Relaxed structures: I4/mmm MoSi2(001) on Pnma CaSnO3(001)

9 cells of MoSi2(001) on 2 of CaSnO3(001), with [1-30] along [110]; the film is strained by +1.5% and −4.0% in the plane and +0.9% along its normal. The learned potential PET-MAD placed the film on the substrate, for up to three pairs of terminations. DFT then relaxed up to 6 Å on each side of the interface, with the rest of the substrate held and the rest of the film rigid, and the same atoms of each slab alone.

The interface (28 Ca, 27 Mo, 84 O, 54 Si and 28 Sn atoms), relaxed in r2SCAN+rVV10:
221
Lattice="5.6828 7.8854 0 -5.6828 7.8854 0 0 0 44.8" pbc="T T F"
O 1.857 3.865 7.156
O -3.827 7.962 7.156
O 1.856 7.962 7.156
O 1.857 11.75 7.156
O -0.336 5.914 7.37
O -0.336 13.799 7.37
Ca -2.715 5.916 7.636
Ca 2.968 5.916 7.636
Ca -2.748 9.859 7.905
Ca 2.935 9.859 7.905
Sn 0.146 4.022 8.1
Sn -5.537 7.805 8.098
Sn 0.145 7.805 8.098
Sn 0.146 11.907 8.1
O -0.369 1.972 8.166
O -0.369 9.857 8.166
O -1.683 4.301 9.084
O -1.681 7.527 9.083
O 4.001 7.527 9.083
O -1.683 12.187 9.084
O 1.009 4.285 9.895
O -4.673 7.541 9.894
O 1.01 7.541 9.894
O 1.009 12.17 9.895
O -3.115 9.856 10.177
O 2.567 9.856 10.177
Sn 2.828 3.944 10.769
Ca -0.347 5.914 10.783
Sn -2.854 7.883 10.769
Sn 2.829 7.883 10.769
Sn 2.828 11.829 10.769
Ca -0.347 13.8 10.783
Ca 0.265 1.972 10.864
Ca 0.265 9.857 10.864
O -2.631 5.915 11.343
O 3.052 5.915 11.343
O -1.179 3.503 11.896
O -1.178 8.325 11.896
O 4.504 8.325 11.896
O -1.179 11.388 11.896
O 1.7 3.517 12.463
O -3.983 8.311 12.463
O 1.7 8.311 12.463
O 1.7 11.403 12.463
O 0.218 5.914 12.98
O 0.218 13.799 12.98
Ca -2.535 9.857 13.473
Ca 3.147 9.857 13.473
Sn 0 0 13.55
Sn 0 3.943 13.55
Ca -3.148 5.914 13.627
Ca 2.535 5.914 13.627
Sn 0 7.885 13.55
Sn 0 11.828 13.55
O -0.218 1.971 14.12
O -0.218 9.857 14.12
O -1.7 4.368 14.637
O -1.7 7.46 14.637
O 3.982 7.46 14.637
O -1.7 12.253 14.637
O 1.141 4.368 15.218
O -4.542 7.46 15.218
O 1.141 7.46 15.218
O 1.141 12.253 15.218
O -3.059 9.857 15.736
O 2.624 9.857 15.736
Ca -0.306 5.914 16.228
Ca -0.306 13.799 16.228
Sn -2.841 3.943 16.305
Sn 2.841 3.943 16.305
Sn -2.841 7.885 16.305
Sn 2.841 7.885 16.305
Ca 0.306 1.971 16.383
Ca 0.306 9.857 16.383
O -2.624 5.914 16.875
O 3.059 5.914 16.875
O -1.141 3.517 17.392
O -1.141 8.311 17.392
O 4.542 8.311 17.392
O -1.141 11.403 17.392
O 1.7 3.517 17.974
O -3.983 8.311 17.974
O 1.7 8.311 17.974
O 1.7 11.403 17.974
O 0.218 5.914 18.491
O 0.218 13.799 18.491
Ca -2.535 9.857 18.983
Ca 3.147 9.857 18.983
Sn 0 0 19.06
Sn 0 3.943 19.06
Ca -3.148 5.914 19.138
Ca 2.535 5.914 19.138
Sn 0 7.885 19.06
Sn 0 11.828 19.06
O -0.218 1.971 19.63
O -0.218 9.857 19.63
O -1.7 4.368 20.147
O -1.7 7.46 20.147
O 3.982 7.46 20.147
O -1.7 12.253 20.147
O 1.171 4.412 20.682
O -4.53 7.441 20.68
O 1.122 7.465 20.739
O 1.115 12.25 20.738
O -2.99 9.85 21.201
O 2.591 9.871 21.231
Ca -0.316 5.905 21.653
Ca -0.309 13.829 21.681
Sn 2.829 3.931 21.822
Sn -2.861 7.908 21.799
Sn 2.796 7.905 21.814
Sn 2.816 11.818 21.8
Ca 0.221 1.91 21.899
Ca 0.202 9.858 21.953
O -2.602 5.917 22.278
O 3.092 5.917 22.399
O -1.181 3.556 23.025
O 4.373 8.347 23.017
O -1.266 8.219 23.141
O -1.27 11.316 23.088
O 1.514 3.309 23.248
O -4.187 8.355 23.284
O 1.544 8.486 23.448
O 1.698 11.466 23.514
O 0.537 5.927 23.797
O 0.323 13.756 23.856
Ca -3.121 5.841 24.421
Ca 3.188 9.972 24.404
Sn 0.188 4.128 24.516
Ca -2.88 9.8 24.528
Ca 2.864 6.253 24.657
Sn 0.072 7.765 24.687
Sn -0.04 11.907 24.733
Sn 0.058 15.633 24.706
O -0.011 2.426 25.598
O 2.205 4.231 25.622
O -1.51 4.814 25.613
O -3.501 7.695 25.683
O -0.993 9.382 25.684
O 2.987 8.261 25.756
Si 1.393 11.168 27.233
Si 0.054 2.434 27.297
Si 2.435 4.146 27.272
Si -1.772 4.896 27.273
Si 0.606 6.856 27.289
Si -3.604 7.676 27.317
Si 3.161 8.486 27.345
Si -1.152 9.336 27.334
Si -0.605 13.729 27.267
Mo 1.639 13.323 28.528
Mo 2.874 6.303 28.615
Mo 5.442 8.101 28.634
Mo -3.397 9.851 28.603
Mo 3.555 10.671 28.647
Mo -0.922 11.556 28.648
Mo 0.367 4.604 28.663
Mo -1.526 7.17 28.67
Mo 1.004 8.979 28.666
Si 0.067 2.391 29.913
Si 2.577 4.135 29.915
Si -1.859 4.989 29.91
Si 0.695 6.785 29.908
Si -3.742 7.636 29.898
Si 3.229 8.499 29.914
Si -1.206 9.372 29.928
Si 1.325 11.167 29.866
Si -0.582 13.776 29.851
Si 0.37 4.576 31.231
Si 2.904 6.32 31.223
Si -1.52 7.194 31.23
Si 5.428 8.074 31.21
Si 1.008 8.963 31.23
Si -3.416 9.827 31.23
Si 3.529 10.699 31.226
Si -0.884 11.585 31.214
Si 1.631 13.332 31.215
Mo 0.059 2.381 32.539
Mo 2.584 4.134 32.539
Mo -1.836 5.01 32.539
Mo 0.69 6.762 32.539
Mo -3.73 7.638 32.539
Mo 3.216 8.514 32.539
Mo -1.204 9.391 32.539
Mo 1.321 11.143 32.539
Mo -0.573 13.771 32.539
Si 0.374 4.571 33.823
Si 2.9 6.323 33.823
Si -1.52 7.199 33.823
Si 5.425 8.076 33.823
Si 1.005 8.952 33.823
Si -3.415 9.828 33.823
Si 3.531 10.704 33.823
Si -0.889 11.58 33.823
Si 1.637 13.332 33.823
Si 0.063 2.383 35.135
Si 2.589 4.135 35.135
Si -1.831 5.011 35.135
Si 0.695 6.763 35.135
Si -3.725 7.639 35.135
Si 3.221 8.516 35.135
Si -1.199 9.392 35.135
Si 1.326 11.144 35.135
Si -0.568 13.773 35.135
Mo 0.379 4.574 36.383
Mo 2.905 6.326 36.383
Mo -1.515 7.202 36.383
Mo 5.431 8.078 36.383
Mo 1.011 8.954 36.383
Mo -3.409 9.831 36.383
Mo 3.536 10.707 36.383
Mo -0.884 11.583 36.383
Mo 1.642 13.335 36.383
Si 0.065 2.383 37.655
Si 2.591 4.135 37.655
Si -1.829 5.011 37.655
Si 0.697 6.763 37.655
Si -3.723 7.64 37.655
Si 3.222 8.516 37.655
Si -1.198 9.392 37.655
Si 1.328 11.144 37.655
Si -0.566 13.773 37.655

The strained slab of I4/mmm MoSi2(001) alone (27 Mo and 54 Si atoms), relaxed in r2SCAN+rVV10:
81
Lattice="5.6828 7.8854 0 -5.6828 7.8854 0 0 0 24" pbc="T T F"
Si 0.076 2.414 6.862
Si 2.601 4.166 6.861
Si -1.819 5.043 6.861
Si 0.707 6.795 6.861
Si -3.713 7.671 6.861
Si 3.233 8.547 6.861
Si -1.187 9.423 6.861
Si 1.338 11.176 6.861
Si -0.556 13.804 6.861
Mo 0.391 4.604 8.097
Mo 2.917 6.356 8.097
Mo -1.503 7.233 8.097
Mo 5.442 8.109 8.097
Mo 1.022 8.985 8.097
Mo -3.398 9.861 8.097
Mo 3.548 10.737 8.097
Mo -0.872 11.613 8.097
Mo 1.654 13.366 8.097
Si 0.075 2.414 9.377
Si 2.601 4.166 9.377
Si -1.819 5.042 9.377
Si 0.707 6.795 9.377
Si -3.713 7.671 9.377
Si 3.232 8.547 9.377
Si -1.187 9.423 9.377
Si 1.338 11.175 9.377
Si -0.556 13.804 9.377
Si 0.391 4.604 10.689
Si 2.916 6.356 10.689
Si -1.504 7.232 10.689
Si 5.442 8.108 10.689
Si 1.022 8.985 10.689
Si -3.398 9.861 10.689
Si 3.548 10.737 10.689
Si -0.872 11.613 10.689
Si 1.654 13.365 10.689
Mo 0.075 2.414 12.003
Mo 2.601 4.166 12.003
Mo -1.819 5.042 12.003
Mo 0.706 6.794 12.003
Mo -3.713 7.67 12.003
Mo 3.232 8.547 12.003
Mo -1.188 9.423 12.003
Mo 1.338 11.175 12.003
Mo -0.556 13.804 12.003
Si 0.39 4.603 13.287
Si 2.916 6.356 13.287
Si -1.504 7.232 13.287
Si 5.442 8.108 13.287
Si 1.022 8.984 13.287
Si -3.398 9.86 13.287
Si 3.547 10.736 13.287
Si -0.872 11.612 13.287
Si 1.653 13.365 13.287
Si 0.08 2.415 14.599
Si 2.606 4.167 14.599
Si -1.814 5.043 14.599
Si 0.711 6.796 14.599
Si -3.709 7.672 14.599
Si 3.237 8.548 14.599
Si -1.183 9.424 14.599
Si 1.343 11.176 14.599
Si -0.552 13.805 14.599
Mo 0.396 4.606 15.846
Mo 2.921 6.358 15.846
Mo -1.499 7.234 15.846
Mo 5.447 8.111 15.846
Mo 1.027 8.987 15.846
Mo -3.393 9.863 15.846
Mo 3.553 10.739 15.846
Mo -0.867 11.615 15.846
Mo 1.659 13.367 15.846
Si 0.082 2.415 17.118
Si 2.607 4.167 17.118
Si -1.813 5.043 17.118
Si 0.713 6.796 17.118
Si -3.707 7.672 17.118
Si 3.239 8.548 17.118
Si -1.181 9.424 17.118
Si 1.345 11.176 17.118
Si -0.55 13.805 17.118
